Relaxed structures from a DFT study of the reaction Si-N + H2 → Si-H + H-N of one molecule with one Si-N bond in amorphous SiBCN with 8% H (modelled as Si28B24N54C8H10)

They can include metastable forms, forms that only their symmetry keeps from distorting, and reference structures, such as a clean host or a free molecule. Many lattices were held, and may come from another functional. Learned potentials proposed many of the starting structures, and made any amorphous part.

A cell of the film with the gas or its products, at a minimum along the reaction's path (24 B, 8 C, 12 H, 54 N and 28 Si atoms), relaxed in r2SCAN+rVV10:
126
Lattice="10.8446 0.0363 -0.2325 0.0377 11.1321 0.0623 -0.2344 0.0622 10.9848" pbc="T T T"
N 6.264 0.424 0.115
N 4.578 4.046 0.144
H 8.778 0.929 0.233
N 8.024 6.802 0.205
B 2.197 7.204 0.318
N 4.086 1.243 0.434
Si 3.387 2.8 0.417
N 3.621 7.643 0.546
N 8.396 1.794 0.607
C 7.346 4.023 0.591
H 0.204 7.701 0.79
B 5.811 4.524 0.895
N 1.16 8.017 0.952
C 1.315 11.061 1.065
B 6.237 8.984 1.338
Si 5.257 0.342 1.5
Si 7.281 6.653 1.723
N 5.751 5.684 1.786
N 5.098 9.769 1.797
N 2.628 2.602 2.043
B 8.095 4.235 2.047
Si 1.221 9.434 1.98
Si 1.564 1.26 2.138
Si 3.941 8.486 2.123
Si 7.78 1.615 2.22
N 6.977 8.237 2.327
N 8.595 0.205 2.636
N 8.244 5.582 2.605
N 6.115 1.163 2.7
N 8.387 3.114 2.94
H 2.739 5.134 2.881
N 2.675 9.309 2.87
H 8.031 10.596 3.047
N -0.009 9.61 3.154
Si 10.132 0.054 3.286
N 0.347 1.424 3.324
H 0.198 5.385 3.323
Si 4.904 5.702 3.278
N 3.515 4.713 3.395
N 4.399 7.34 3.395
Si 3.278 3.03 3.66
H 0.749 5.154 3.775
B 6.73 8.292 3.763
Si 7.68 5.728 4.209
B 2.828 9.94 4.229
Si 5.365 0.86 4.277
C 3.643 0.083 4.517
B 0.656 2.266 4.496
N 4.726 2.532 4.531
N 6.057 5.071 4.472
N 7.427 7.361 4.576
N 5.719 9 4.56
Si 8.784 3.277 4.656
B 4.644 8.058 4.661
N 2.039 2.563 4.772
Si 0.084 9.206 4.881
H 10.455 6.955 5.02
N 8.912 4.972 5.073
C 10.022 10.827 5.107
N 10.417 2.684 5.263
H 3.11 4.905 5.299
N 10.115 7.877 5.276
C 1.836 9.082 5.334
N 6.742 11.072 5.337
N 7.321 2.767 5.386
Si 5.807 3.612 5.373
H 7.015 7.39 5.508
B 6.101 9.81 5.681
Si 2.786 1.285 5.792
N 3.967 7.842 5.896
Si 8.422 10.799 5.909
B 2.516 7.848 6.057
H 7.385 2.117 6.158
N 2.911 4.827 6.293
B 9.114 7.921 6.282
N 1.411 0.339 6.366
Si 10.577 0.938 6.393
B 2.044 10.133 6.448
B 8.95 5.286 6.473
N 8.494 9.195 6.666
N 8.862 0.872 7.034
N 5.132 3.779 7.008
B 1.866 5.559 6.996
N 8.764 6.633 6.986
N 5.911 9.347 7.099
Si -0.128 3.497 7.249
N 2.115 6.988 7.23
N 9.136 4.083 7.298
B 3.897 4.55 7.275
Si 4.356 8.734 7.341
N 3.124 9.936 7.382
B 4.927 2.412 7.528
H 5.72 0.575 7.593
C 3.422 1.771 7.573
N 6.068 1.528 7.699
N 0.922 4.764 7.822
N 0.315 2.057 7.945
Si 7.437 9.258 7.966
Si 7.715 1.253 8.287
B 8.2 6.602 8.305
B 3.196 6.729 8.25
Si 3.309 0.083 8.374
B 8.381 3.996 8.523
Si 1.843 2.031 8.704
C 3.483 5.212 8.722
N 4.053 7.792 8.731
N 7.723 7.848 8.921
N 7.98 5.315 8.972
N 7.519 10.692 8.977
N 8.028 2.749 9.246
N 1.927 0.404 9.403
Si 1.848 4.796 9.385
N 4.646 10.937 9.43
B 4.416 5.018 9.972
Si 6.189 10.405 10.012
N 1.985 3.156 10.057
N 5.48 5.998 10.115
Si 4.708 7.58 10.313
B 7.328 7.89 10.302
Si 7.121 5.501 10.401
B 4.741 0.729 10.452
N 1.45 6.07 10.547
B 1.542 0.152 10.666
B 7.727 2.859 10.718
H 0.435 6.066 10.681
C 6.132 8.751 10.77

A cell of the film after the reaction (24 B, 8 C, 12 H, 54 N and 28 Si atoms), relaxed in r2SCAN+rVV10:
126
Lattice="10.8446 0.0363 -0.2325 0.0377 11.1321 0.0623 -0.2344 0.0622 10.9848" pbc="T T T"
N 6.283 0.471 0.053
H 8.775 0.944 0.131
N 4.648 4.044 0.099
H 0.908 5.753 0.171
N 8.066 6.845 0.169
N 4.093 1.229 0.386
Si 3.45 2.8 0.361
B 2.316 7.178 0.444
N 8.427 1.812 0.531
C 7.38 4.058 0.522
N 3.71 7.717 0.55
H 0.297 7.604 0.842
B 5.851 4.532 0.869
C 1.361 10.977 0.917
N 1.235 7.975 0.985
B 6.295 9.029 1.304
Si 5.279 0.373 1.445
Si 7.297 6.674 1.68
N 5.762 5.689 1.755
N 5.162 9.813 1.775
Si 1.629 1.198 1.948
Si 1.26 9.417 1.936
N 2.642 2.588 1.953
B 8.088 4.253 1.975
Si 7.771 1.61 2.123
Si 4.001 8.549 2.112
N 6.995 8.249 2.294
N 8.555 0.174 2.531
N 6.106 1.219 2.644
N 8.244 5.588 2.555
N 8.324 3.114 2.847
H 2.686 5.177 2.832
N 2.714 9.365 2.836
N 0.378 1.301 3.085
N -0.003 9.557 3.071
H 7.976 10.666 3.091
Si 4.866 5.722 3.226
Si 10.148 11.123 3.214
N 3.461 4.743 3.337
N 4.41 7.37 3.368
Si 3.23 3.055 3.57
B 6.738 8.298 3.728
Si 7.642 5.721 4.146
Si 5.356 0.903 4.224
B 0.625 2.133 4.223
B 2.845 9.969 4.2
N 6.013 5.094 4.416
C 3.655 0.11 4.485
N 4.658 2.566 4.478
Si 8.665 3.232 4.543
N 7.424 7.355 4.536
N 5.733 9.015 4.527
N 1.956 2.546 4.63
B 4.657 8.073 4.64
Si 0.093 9.213 4.82
N 10.301 2.486 4.907
N 8.838 4.912 5.007
H 10.465 6.953 4.961
C 10.035 10.844 4.992
N 10.132 7.878 5.219
N 7.224 2.769 5.324
H 10.72 3.353 5.335
Si 5.727 3.657 5.324
C 1.842 9.112 5.3
N 6.777 11.096 5.271
H 2.672 4.68 5.488
H 7.008 7.378 5.467
B 6.128 9.842 5.629
Si 2.772 1.326 5.711
Si 8.469 10.819 5.843
N 3.98 7.862 5.878
H 7.244 2.07 6.052
H 0.294 4.45 6.134
B 2.53 7.889 6.055
B 9.118 7.929 6.208
N 1.397 0.39 6.321
Si 10.583 1.074 6.266
B 8.908 5.278 6.391
B 2.034 10.179 6.404
N 2.689 4.803 6.492
N 8.522 9.218 6.604
N 8.744 6.64 6.901
N 8.909 0.921 6.958
N 5.057 3.833 6.956
N 5.935 9.394 7.05
B 1.773 5.692 7.249
N 9.123 4.104 7.254
B 3.816 4.58 7.317
N 2.143 7.1 7.281
Si 4.38 8.789 7.303
N 3.131 9.977 7.323
H 5.739 0.626 7.52
C 3.443 1.802 7.49
B 4.921 2.45 7.46
Si -0.036 3.911 7.512
N 6.082 1.581 7.625
N 0.409 2.308 7.745
Si 7.467 9.295 7.906
Si 7.74 1.303 8.203
B 8.205 6.632 8.236
Si 3.327 0.13 8.3
N 0.863 5.102 8.299
B 3.247 6.816 8.275
B 8.351 4.035 8.47
Si 1.884 2.113 8.597
N 4.117 7.875 8.721
C 3.519 5.299 8.764
N 7.969 5.355 8.915
N 7.762 7.887 8.867
N 7.546 10.746 8.899
N 8.026 2.785 9.187
N 1.908 0.473 9.274
N 4.663 10.97 9.365
Si 1.963 4.854 9.591
Si 6.225 10.458 9.946
N 2.065 3.154 10.026
B 4.484 5.075 9.966
N 5.522 6.068 10.111
Si 4.77 7.653 10.3
B 7.384 7.937 10.259
B 4.754 0.746 10.396
Si 7.155 5.552 10.363
B 1.533 0.127 10.514
B 7.745 2.887 10.657
C 6.202 8.817 10.733
N 1.662 5.927 10.918

A cell of the film after the gas was taken out (24 B, 8 C, 10 H, 54 N and 28 Si atoms), relaxed in r2SCAN+rVV10:
124
Lattice="10.8446 0.0363 -0.2325 0.0377 11.1321 0.0623 -0.2344 0.0622 10.9848" pbc="T T T"
N 6.263 0.425 0.114
N 4.577 4.045 0.144
H 8.779 0.929 0.231
N 8.021 6.8 0.203
B 2.197 7.205 0.318
N 4.085 1.243 0.434
Si 3.387 2.8 0.417
N 3.621 7.645 0.544
N 8.396 1.793 0.605
C 7.345 4.022 0.589
H 0.204 7.699 0.795
B 5.81 4.522 0.895
N 1.16 8.017 0.953
C 1.316 11.063 1.065
B 6.237 8.984 1.337
Si 5.257 0.343 1.5
Si 7.278 6.651 1.721
N 5.747 5.682 1.786
N 5.099 9.77 1.796
N 2.629 2.604 2.045
B 8.096 4.234 2.045
Si 1.222 9.435 1.98
Si 1.568 1.259 2.14
Si 3.942 8.488 2.121
Si 7.781 1.614 2.218
N 6.976 8.236 2.325
N 8.596 0.205 2.634
N 8.241 5.58 2.602
N 6.116 1.163 2.699
N 8.388 3.113 2.939
H 2.712 5.164 2.948
N 2.675 9.309 2.869
H 8.033 10.594 3.043
N -0.008 9.61 3.153
Si 10.133 0.054 3.285
N 0.348 1.423 3.324
Si 4.902 5.703 3.28
N 3.506 4.722 3.414
N 4.4 7.341 3.394
Si 3.275 3.034 3.663
B 6.731 8.291 3.762
Si 7.684 5.728 4.206
B 2.829 9.94 4.228
Si 5.365 0.862 4.276
C 3.643 0.084 4.516
B 0.657 2.264 4.497
N 4.727 2.536 4.528
N 6.059 5.073 4.473
N 7.429 7.361 4.573
N 5.721 9 4.559
Si 8.786 3.277 4.653
B 4.646 8.058 4.66
N 2.039 2.562 4.774
Si 0.084 9.207 4.881
H 10.452 6.955 5.013
N 8.925 4.974 5.067
C 10.022 10.827 5.106
N 10.417 2.682 5.263
H 3.111 4.897 5.304
N 10.117 7.878 5.274
C 1.837 9.081 5.333
N 6.742 11.074 5.335
N 7.323 2.771 5.387
Si 5.808 3.614 5.374
H 7.017 7.389 5.506
B 6.102 9.811 5.679
Si 2.785 1.284 5.793
N 3.968 7.841 5.894
Si 8.421 10.799 5.907
B 2.517 7.845 6.054
H 7.39 2.123 6.16
N 2.911 4.822 6.298
B 9.115 7.92 6.279
N 1.411 0.337 6.366
Si 10.577 0.937 6.393
B 2.045 10.132 6.448
B 8.954 5.286 6.47
N 8.494 9.195 6.665
N 8.862 0.871 7.033
N 5.133 3.778 7.009
B 1.866 5.556 6.999
N 8.764 6.632 6.983
N 5.911 9.348 7.097
Si -0.129 3.496 7.249
N 2.116 6.986 7.228
N 9.135 4.083 7.295
B 3.898 4.547 7.279
Si 4.357 8.733 7.34
N 3.124 9.935 7.381
B 4.928 2.411 7.527
H 5.721 0.573 7.59
C 3.422 1.77 7.573
N 6.069 1.526 7.697
N 0.921 4.763 7.825
N 0.315 2.056 7.945
Si 7.437 9.258 7.965
B 3.196 6.729 8.249
Si 7.714 1.252 8.286
B 8.198 6.601 8.303
Si 3.309 0.082 8.373
B 8.379 3.996 8.52
Si 1.843 2.031 8.705
C 3.482 5.212 8.724
N 4.054 7.791 8.729
N 7.723 7.847 8.919
N 7.977 5.314 8.97
N 7.519 10.691 8.976
N 8.027 2.748 9.244
N 1.926 0.404 9.403
Si 1.847 4.795 9.387
N 4.645 10.936 9.43
B 4.415 5.018 9.973
Si 6.189 10.405 10.011
N 1.984 3.155 10.059
N 5.479 5.998 10.115
Si 4.707 7.581 10.312
B 7.327 7.889 10.3
Si 7.119 5.499 10.4
B 4.74 0.729 10.452
N 1.449 6.072 10.546
B 1.543 0.152 10.666
B 7.726 2.858 10.716
H 0.434 6.069 10.678
C 6.132 8.752 10.768

A cell of the film after the reaction (24 B, 8 C, 12 H, 54 N and 28 Si atoms), relaxed in r2SCAN+rVV10:
126
Lattice="10.8446 0.0363 -0.2325 0.0377 11.1321 0.0623 -0.2344 0.0622 10.9848" pbc="T T T"
N 3.525 1.327 0.006
N 4.544 4.091 0.073
N 5.883 0.514 0.212
H 8.683 0.92 0.154
N 8.034 6.822 0.158
B 2.2 7.296 0.249
Si 3.182 3.051 0.273
N 8.223 1.75 0.52
C 7.321 4.045 0.541
N 3.639 7.654 0.525
H 0.234 7.85 0.741
B 5.791 4.571 0.846
N 1.203 8.119 0.909
C 1.443 0.039 0.954
H 3.719 1.093 1.022
B 6.335 8.89 1.337
N 5.77 5.723 1.744
Si 7.335 6.638 1.688
Si 5.32 0.127 1.788
N 5.214 9.594 1.849
N 2.592 2.713 1.944
Si 1.312 9.555 1.919
B 8.096 4.217 1.996
H 3.94 0.521 2.132
Si 1.511 1.367 2.077
Si 3.967 8.436 2.128
Si 7.817 1.586 2.197
N 7.128 8.212 2.326
N 8.711 0.19 2.486
N 8.275 5.552 2.559
N 6.255 1.087 2.795
N 2.756 9.365 2.838
H 8.198 10.504 2.797
N 8.413 3.096 2.884
H 2.763 5.208 2.852
N 0.086 9.689 3.118
Si 10.186 0.102 3.253
N 0.34 1.508 3.296
N 3.561 4.74 3.279
Si 4.936 5.724 3.256
N 4.447 7.347 3.41
Si 3.313 3.089 3.57
B 6.827 8.296 3.757
Si 7.721 5.742 4.163
B 2.899 9.975 4.217
Si 5.434 0.902 4.35
N 6.099 5.101 4.429
B 0.671 2.336 4.459
N 4.758 2.582 4.451
C 3.729 0.088 4.58
Si 8.796 3.31 4.603
N 7.504 7.363 4.569
N 5.82 9.007 4.559
N 2.079 2.612 4.712
B 4.721 8.088 4.656
Si 0.125 9.257 4.838
N 8.954 5.005 5.029
H 10.462 7.027 5.018
C 10.027 10.878 5.072
N 10.43 2.758 5.202
Si 5.813 3.66 5.329
N 10.137 7.956 5.271
C 1.873 9.111 5.28
N 7.332 2.808 5.353
N 6.769 11.116 5.378
H 7.082 7.376 5.497
Si 2.812 1.297 5.746
H 2.67 4.073 5.658
B 6.143 9.838 5.686
N 4.019 7.918 5.877
Si 8.438 10.842 5.901
B 2.567 7.896 6.004
H 7.435 2.199 6.154
N 2.928 4.91 6.186
N 1.42 0.375 6.307
B 9.129 7.99 6.276
Si 10.59 0.973 6.369
B 8.955 5.337 6.433
B 2.048 10.158 6.395
N 8.501 9.258 6.685
Si 10.69 3.602 6.918
B 1.873 5.622 6.869
N 8.865 0.906 7.033
N 5.11 3.826 6.956
N 8.779 6.684 6.955
N 5.917 9.417 7.111
B 3.911 4.653 7.211
N 2.172 7.028 7.165
N 9.113 4.128 7.25
Si 4.363 8.806 7.331
N 3.093 9.961 7.354
C 3.408 1.838 7.513
B 4.907 2.461 7.486
H 5.688 0.622 7.583
N 6.04 1.575 7.682
N 0.874 4.874 7.662
N 0.304 2.139 7.846
Si 7.43 9.337 7.991
B 3.219 6.796 8.198
Si 3.212 0.14 8.307
Si 7.693 1.302 8.267
B 8.21 6.654 8.27
B 8.371 4.043 8.48
Si 1.801 2.096 8.631
C 3.482 5.287 8.656
N 4.066 7.854 8.715
N 7.977 5.362 8.928
N 7.745 7.902 8.896
N 7.446 10.784 9.046
N 8.01 2.799 9.205
Si 1.778 4.95 9.233
N 1.821 0.467 9.296
N 4.541 10.952 9.397
N 1.829 3.342 9.929
B 4.407 5.078 9.9
N 5.483 6.034 10.069
Si 6.082 10.506 10.068
Si 4.718 7.622 10.292
B 7.351 7.931 10.269
B 4.468 0.727 10.418
Si 7.12 5.53 10.357
N 1.419 6.212 10.417
H 0.403 6.241 10.546
B 1.973 0.521 10.709
B 7.655 2.876 10.661
C 6.164 8.796 10.759

A cell of the film with the gas or its products, at a minimum along the reaction's path (24 B, 8 C, 12 H, 54 N and 28 Si atoms), relaxed in r2SCAN+rVV10:
126
Lattice="11.104 -0.0794 -0.009 -0.0814 11.1302 0.3757 -0.0096 0.3697 10.8631" pbc="T T T"
Si 5.935 3.854 0.294
N 5.603 5.509 0.273
C 2.476 7.549 0.447
N 9.076 8.961 0.524
N 3.829 10.152 0.487
N 10.775 3.325 0.726
B 8.113 7.837 0.69
N 2.258 4.793 0.761
N 10.935 10.337 1.117
H 5.473 5.851 1.232
B 2.193 6.157 1.234
Si 5.729 8.351 1.227
C 2.132 1.736 1.348
B 9.461 10.165 1.257
Si 3.91 2.269 1.366
Si 1.309 3.419 1.407
B 4.81 10.818 1.388
Si 2.922 9.014 1.571
N 8.942 0.046 1.741
N 4.613 0.809 1.834
Si 10.682 6.468 1.778
N 7.147 7.509 1.771
N 6.119 3.369 1.898
B 9.952 3.637 1.901
C 6.003 10.02 1.876
N 9.559 5.015 2.147
B 0.46 9.966 2.324
N 1.256 6.368 2.359
C 4.306 8.211 2.461
N 1.905 10.03 2.583
N 3.891 3.377 2.74
B 5.057 4.213 2.697
Si 2.072 0.551 2.803
N 9.905 7.504 2.798
Si 7.355 10.74 2.843
B 6.97 2.82 2.936
N 9.905 2.629 3.08
B 5.034 9.44 3.067
Si 10.02 0.128 3.234
N 1.148 3.404 3.223
B 8.464 5.079 3.187
N 5.24 5.475 3.152
B 0.178 2.33 3.309
B 9.567 8.792 3.326
N 0.467 0.975 3.45
N 10.636 9.695 3.444
C 6.764 1.24 3.549
Si 4.915 0.689 3.563
N 7.813 3.83 3.572
Si 7.314 7.471 3.563
Si 4.448 6.826 3.691
B 1.489 6.575 3.766
C 8.126 9.091 3.847
Si 2.755 2.961 3.931
B 9.829 6.617 3.945
N 3.186 1.22 4.039
N 8.424 6.193 4.141
N 4.898 10.104 4.36
Si 9.112 3.136 4.55
N 2.83 6.567 4.486
N 5.858 7.557 4.532
N 8.924 0.125 4.589
C 0.147 6.389 4.607
B 7.825 1.135 4.706
H 5.981 4.124 4.974
Si 0.63 4.598 5.14
B 8.11 9.972 5.093
N 2.318 3.906 5.309
Si 5.645 8.957 5.502
N 8.136 2.197 5.63
N 10.244 3.829 5.648
Si 2.871 5.45 5.83
N 5.96 3.617 5.867
H 4.603 0.65 6.094
H 0.781 9.209 6.11
N 7.096 9.734 6.082
H 5.346 0.681 6.191
B 7.331 3.217 6.279
Si 0.141 6.95 6.417
N 4.338 5.393 6.655
N 1.212 5.556 6.74
H 8.914 6.719 6.831
N 4.797 8.307 6.835
B 5.079 4.098 6.858
N 0.722 8.545 6.884
H 7.087 10.213 6.978
N 9.78 6.262 7.123
Si 9.656 4.52 7.195
N 7.994 4.028 7.335
H 4.136 8.905 7.335
Si 4.886 6.749 7.601
H 4.624 1.019 7.889
B 1.048 4.86 8.072
N 5.354 3.536 8.192
N 10.884 4.14 8.43
N 6.319 6.217 8.448
Si 6.789 4.499 8.518
Si 1.172 8.965 8.533
N 4.284 1.265 8.816
N 2.268 5.102 8.794
B 2.441 6.526 8.835
N 3.722 7.073 8.822
N 2.812 9.663 8.977
N 1.246 7.339 9.117
B 4.667 2.628 9.158
N 10.378 1.509 9.636
H 8.529 7.549 9.57
N 11.018 9.625 9.567
H 9.36 1.436 9.669
N 1.776 0.673 9.897
Si 11.008 3.123 9.884
Si 3.719 8.383 9.937
Si 3.169 11.12 9.868
Si 6.327 6.948 10.048
N 1.6 3.072 10.055
N 7.275 3.988 10.083
Si 2.801 4.302 10.183
N 7.965 7.349 10.396
N 5.406 8.419 10.381
Si 0.123 11.263 10.353
H 8.094 4.469 10.466
B 1.123 7.604 10.535
C 4.37 3.346 10.556
B 10.296 8.824 10.648
B 1.88 1.836 10.743
N 10.88 7.571 11.089

A cell of the film after the reaction (24 B, 8 C, 12 H, 54 N and 28 Si atoms), relaxed in r2SCAN+rVV10:
126
Lattice="11.104 -0.0794 -0.009 -0.0814 11.1302 0.3757 -0.0096 0.3697 10.8631" pbc="T T T"
Si 5.923 3.836 0.306
N 5.645 5.494 0.32
C 2.522 7.556 0.481
N 9.109 8.931 0.481
N 3.85 10.241 0.591
N 10.798 3.339 0.711
B 8.139 7.824 0.681
N 2.299 4.794 0.78
N 10.996 10.26 1.11
Si 5.749 8.392 1.241
B 9.524 10.109 1.22
H 5.485 5.825 1.284
B 2.225 6.158 1.261
C 2.198 1.769 1.358
Si 1.324 3.433 1.412
Si 4.02 2.257 1.511
Si 2.965 9.039 1.611
B 4.794 10.873 1.569
Si 10.694 6.46 1.761
N 7.165 7.538 1.771
N 5.974 3.255 1.918
B 9.935 3.672 1.86
C 6.026 10.064 1.89
N 9.53 5.048 2.076
N 8.927 11.111 2.067
N 4.542 0.761 2.163
B 0.495 9.909 2.336
N 1.268 6.374 2.373
C 4.351 8.244 2.515
N 1.924 10.025 2.617
Si 2.007 0.571 2.738
B 4.981 4.182 2.769
N 9.9 7.489 2.774
Si 7.431 10.725 2.794
B 6.988 2.785 2.877
N 3.843 3.324 2.906
N 9.842 2.707 3.036
B 8.442 5.103 3.129
N 5.189 5.471 3.102
B 5.097 9.454 3.13
Si 10.021 0.044 3.199
N 0.358 1 3.245
B 0.093 2.359 3.223
N 1.061 3.459 3.206
B 9.595 8.763 3.336
C 7.035 1.206 3.409
N 7.753 3.87 3.493
N 10.685 9.639 3.462
Si 7.347 7.472 3.558
Si 4.467 6.827 3.713
Si 5.29 0.666 3.805
B 1.5 6.596 3.78
B 9.841 6.62 3.939
C 8.159 9.094 3.852
Si 2.593 3.001 3.979
N 8.445 6.181 4.13
N 2.717 1.275 4.184
N 5.082 10.062 4.446
Si 9.075 3.214 4.501
N 2.842 6.577 4.509
B 7.985 1.129 4.64
C 0.151 6.433 4.624
N 5.912 7.485 4.56
H 2.289 0.911 5.034
H 6.017 4.094 4.991
N 8.953 11.204 5.013
H 4.957 1.351 5.057
B 8.195 9.935 5.134
Si 0.587 4.652 5.154
N 2.233 3.943 5.35
N 8.172 2.21 5.587
N 10.207 3.879 5.633
Si 5.773 8.88 5.557
N 6.006 3.625 5.904
Si 2.854 5.466 5.862
H 0.757 9.236 6.139
N 7.235 9.629 6.154
B 7.369 3.191 6.296
Si 0.138 6.979 6.446
N 4.335 5.367 6.671
N 1.206 5.602 6.779
B 5.102 4.084 6.879
H 8.908 6.737 6.877
N 4.879 8.264 6.874
N 0.754 8.563 6.907
H 7.218 10.113 7.048
Si 9.661 4.527 7.21
N 9.778 6.277 7.151
N 8.022 3.987 7.377
H 4.235 8.886 7.365
Si 4.919 6.705 7.627
H 4.658 0.999 7.871
B 1.057 4.87 8.092
N 5.37 3.523 8.219
N 10.899 4.131 8.432
N 6.344 6.18 8.483
Si 6.814 4.463 8.553
Si 1.227 8.967 8.553
N 4.334 1.239 8.809
N 2.285 5.086 8.815
N 3.759 7.04 8.846
B 2.471 6.506 8.853
N 2.875 9.656 9.026
N 1.299 7.343 9.135
B 4.699 2.6 9.177
H 8.553 7.496 9.579
N -0.036 9.7 9.569
H 9.405 1.401 9.686
N 10.422 1.486 9.658
N 1.828 0.675 9.911
Si 11.033 3.112 9.887
Si 3.233 11.117 9.921
Si 3.748 8.349 9.952
N 1.624 3.063 10.062
N 7.29 3.96 10.129
Si 6.347 6.929 10.08
Si 2.832 4.278 10.205
N 7.989 7.315 10.408
N 5.425 8.413 10.407
Si 0.183 11.248 10.365
H 8.101 4.459 10.507
C 4.393 3.295 10.595
B 1.173 7.608 10.555
B 10.336 8.804 10.622
B 1.928 1.842 10.76
N 10.922 7.559 11.08

A cell of the film with the gas or its products, at a minimum along the reaction's path (24 B, 8 C, 12 H, 54 N and 28 Si atoms), relaxed in r2SCAN+rVV10:
126
Lattice="10.8446 0.0363 -0.2325 0.0377 11.1321 0.0623 -0.2344 0.0622 10.9848" pbc="T T T"
N 6.282 0.461 0.021
N 4.58 4.103 0.1
N 8.04 6.864 0.145
H 8.809 0.993 0.165
B 2.185 7.23 0.24
N 4.116 1.301 0.327
Si 3.386 2.846 0.404
N 8.405 1.849 0.535
C 7.361 4.082 0.53
N 3.617 7.666 0.475
H 0.182 7.709 0.684
B 5.82 4.581 0.838
N 1.133 8.035 0.852
C 1.578 11.059 1.149
B 6.228 9.04 1.27
Si 5.266 0.387 1.391
N 5.772 5.747 1.723
Si 7.293 6.718 1.662
N 5.071 9.819 1.718
Si 1.222 9.428 1.897
B 8.109 4.3 1.985
Si 3.947 8.492 2.046
Si 7.81 1.678 2.147
N 2.764 2.577 2.053
N 6.976 8.307 2.26
Si 2.022 1.039 2.467
N 8.257 5.647 2.544
N 8.646 0.292 2.58
N 6.125 1.225 2.589
N 2.632 9.166 2.844
N 8.394 3.175 2.878
H 2.743 5.234 2.853
H 8.098 10.68 3.012
N 0 9.649 3.082
Si 10.198 0.127 3.214
Si 4.926 5.748 3.22
N 0.5 1.408 3.328
N 3.542 4.791 3.305
N 4.45 7.382 3.33
Si 3.311 3.143 3.596
B 6.692 8.347 3.69
C 3.353 0.244 4.122
Si 5.361 0.926 4.129
Si 7.683 5.78 4.143
B 2.719 9.894 4.113
B 0.667 2.33 4.426
N 6.073 5.096 4.407
N 4.72 2.552 4.508
N 7.378 7.411 4.511
N 5.677 9.069 4.49
Si 8.784 3.331 4.594
B 4.63 8.098 4.599
N 2.036 2.737 4.743
Si 0.058 9.245 4.806
H 10.418 6.989 4.916
N 8.925 5.028 5.003
C 10.025 10.871 5.034
N 10.409 2.719 5.204
N 10.09 7.912 5.184
N 6.774 11.097 5.199
N 7.322 2.822 5.339
Si 5.805 3.661 5.334
C 1.811 9.118 5.292
H 6.961 7.427 5.442
B 6.135 9.841 5.601
Si 2.715 1.4 5.719
H 2.634 4.12 5.669
N 3.95 7.896 5.832
Si 8.428 10.844 5.818
B 2.502 7.881 6.013
H 4.444 0.109 6.082
H 7.415 2.131 6.069
N 2.905 4.931 6.232
B 9.102 7.964 6.202
N 1.396 0.405 6.301
H 5.049 0.495 6.288
Si 10.554 0.999 6.316
B 8.948 5.338 6.405
B 2.024 10.195 6.383
N 8.499 9.245 6.588
N 8.835 0.928 6.949
N 8.755 6.683 6.916
Si 10.701 3.576 6.972
N 5.096 3.841 6.95
B 1.85 5.606 6.953
N 5.929 9.37 7.014
N 9.123 4.136 7.228
B 3.902 4.666 7.228
N 2.118 7.032 7.199
Si 4.36 8.786 7.274
N 3.123 10.004 7.296
C 3.378 1.844 7.531
B 4.896 2.494 7.513
N 6.046 1.629 7.73
N 0.906 4.802 7.769
H 5.655 0.701 7.881
N 0.287 2.096 7.903
Si 7.448 9.308 7.892
Si 7.723 1.317 8.229
B 8.207 6.658 8.243
B 3.187 6.794 8.213
Si 3.267 0.137 8.331
B 8.392 4.057 8.465
Si 1.8 2.069 8.704
C 3.491 5.287 8.684
N 4.057 7.861 8.671
N 7.997 5.375 8.917
N 7.737 7.906 8.858
N 7.515 10.744 8.896
N 8.06 2.81 9.189
Si 1.855 4.829 9.332
N 4.655 10.986 9.329
N 1.926 0.451 9.403
B 4.423 5.074 9.93
Si 6.192 10.434 9.934
N 1.981 3.21 10.031
N 5.497 6.049 10.052
Si 4.711 7.621 10.248
B 7.337 7.945 10.239
B 4.764 0.787 10.349
Si 7.137 5.559 10.346
N 1.445 6.096 10.481
H 0.434 6.071 10.634
B 1.676 0.205 10.726
B 7.746 2.92 10.654
C 6.13 8.795 10.704
